Relaxed structures from a DFT study of a free-standing (-101) film of 8 cation layers cut from monoclinic (P21/c) HfO2; with 2 × (O replaced by 2 F) on each face per 35 Å² cell

They can include metastable forms, forms that only their symmetry keeps from distorting, and reference structures, such as a clean host or a free molecule. Many lattices were held, and may come from another functional. Learned potentials proposed many of the starting structures, and made any amorphous part.

A film (8 F, 16 Hf and 28 O atoms), relaxed in r2SCAN+rVV10:
52
Lattice="5.1829 0 0 0 6.6928 0 0 0 32.1" pbc="T T F"
F 2.521 2.624 7.009
F 4.149 6.022 8.051
F 1.62 4.764 8.326
Hf 2.306 2.828 8.88
O 1.494 0.928 9.169
F 3.899 1.517 9.358
Hf 2.786 6.071 9.381
O 3.435 4.128 9.974
O 0.8 3.071 10.212
Hf 0.272 1.12 10.844
O 1.232 5.819 11.012
O 3.902 6.339 11.158
Hf 4.935 4.346 11.366
O 4.323 2.413 12.019
O 1.73 1.317 12.211
Hf 2.361 6.069 12.818
O 1.332 4.093 12.963
O 3.841 4.598 13.205
Hf 2.814 2.613 13.364
O 3.443 0.668 13.99
O 0.848 6.266 14.158
Hf 0.221 4.33 14.79
O 1.253 2.357 14.942
O 3.928 2.845 15.188
Hf 4.963 0.868 15.332
O 4.339 5.623 15.974
O 1.747 4.53 16.127
Hf 2.371 2.592 16.768
O 1.337 0.616 16.913
O 3.844 1.103 17.159
Hf 2.813 5.823 17.31
O 3.44 3.887 17.942
O 0.851 2.792 18.11
Hf 0.222 0.848 18.737
O 1.25 5.555 18.895
O 3.923 6.06 19.138
Hf 4.952 4.084 19.282
O 4.322 2.144 19.89
O 1.731 1.047 20.082
Hf 2.344 5.806 20.734
O 1.311 3.813 20.942
O 3.823 4.334 21.089
Hf 2.863 2.339 21.257
O 3.392 0.388 21.887
O 0.844 6.024 22.125
F 1.308 1.942 22.744
Hf 0.195 4.081 22.719
O 4.086 2.531 22.933
Hf 4.898 0.63 23.22
F 4.208 5.388 23.77
F 1.557 4.134 24.049
F 5.119 0.82 25.091

A film (8 F, 16 Hf and 28 O atoms), relaxed in r2SCAN+rVV10:
52
Lattice="5.1829 0 0 0 6.6928 0 0 0 32.1" pbc="T T F"
F 2.541 2.626 7.002
F 4.155 6.01 8.053
F 1.623 4.762 8.314
Hf 2.305 2.826 8.871
O 1.493 0.927 9.156
F 3.896 1.513 9.351
Hf 2.783 6.068 9.375
O 3.426 4.124 9.976
O 0.792 3.07 10.196
Hf 0.27 1.119 10.833
O 1.229 5.82 10.999
O 3.9 6.337 11.152
Hf 4.936 4.344 11.358
O 4.332 2.408 12.019
O 1.741 1.318 12.189
Hf 2.36 6.07 12.808
O 1.334 4.098 12.946
O 3.839 4.597 13.198
Hf 2.81 2.613 13.351
O 3.425 0.666 14
O 0.827 6.273 14.128
Hf 0.217 4.337 14.775
O 1.246 2.367 14.916
O 3.927 2.845 15.181
Hf 4.967 0.869 15.327
O 4.36 5.621 15.99
O 1.769 4.545 16.082
Hf 2.379 2.595 16.736
O 1.343 0.636 16.876
O 3.846 1.105 17.162
Hf 2.791 5.839 17.292
O 0.801 2.801 18.019
O 3.387 3.891 17.955
Hf 0.227 0.882 18.741
O 1.244 5.619 18.846
Hf 4.979 4.099 19.205
O 3.912 6.071 19.15
O 1.843 1.088 19.989
O 4.4 2.161 19.964
O 1.347 3.919 20.728
Hf 2.445 5.848 20.708
O 3.91 4.353 21.061
Hf 2.778 2.396 21.28
F 0.559 6.267 21.647
O 3.315 0.441 21.989
Hf 0.216 4.017 22.51
O 1.195 2.171 22.673
F 2.053 4.832 22.93
O 3.961 2.661 23
Hf 4.912 0.88 23.214
F 4.775 5.471 23.785
F 4.949 1.048 25.098

A film (8 F, 16 Hf and 28 O atoms), relaxed in r2SCAN+rVV10:
52
Lattice="5.1829 0 0 0 6.6928 0 0 0 32.1" pbc="T T F"
F 2.349 2.417 6.998
F 2.186 4.685 8.312
Hf 2.321 2.583 8.882
O 1.371 0.802 9.093
F 4.645 5.322 9.169
O 3.788 1.292 9.422
Hf 2.808 6.14 9.585
O 0.722 3.022 10.104
F 3.15 3.886 10.451
Hf 0.188 1.066 10.815
O 1.319 5.804 11.032
Hf 5.038 4.309 11.386
O 3.938 6.237 11.368
O 1.816 1.302 12.124
O 4.441 2.373 12.11
O 1.325 4.088 12.937
Hf 2.388 6.057 12.89
O 3.836 4.536 13.248
Hf 2.817 2.58 13.349
O 3.38 0.658 14.089
O 0.778 6.268 14.12
Hf 0.199 4.32 14.796
O 1.252 2.364 14.915
O 3.937 2.825 15.217
Hf 4.978 0.867 15.359
O 4.386 5.606 16.036
O 1.793 4.546 16.067
Hf 2.386 2.591 16.743
O 1.346 0.633 16.885
O 3.843 1.094 17.186
Hf 2.791 5.831 17.306
O 0.788 2.799 18.011
O 3.37 3.882 17.981
Hf 0.226 0.878 18.753
O 1.244 5.615 18.853
Hf 4.979 4.093 19.212
O 3.916 6.063 19.164
O 1.849 1.086 19.991
O 4.408 2.156 19.979
O 1.346 3.914 20.733
Hf 2.446 5.842 20.716
O 3.909 4.347 21.07
Hf 2.779 2.392 21.287
F 0.558 6.264 21.649
O 3.313 0.436 21.997
Hf 0.215 4.01 22.516
O 1.196 2.166 22.678
F 2.052 4.829 22.933
O 3.962 2.655 23.009
Hf 4.912 0.874 23.218
F 4.775 5.465 23.789
F 4.952 1.039 25.102
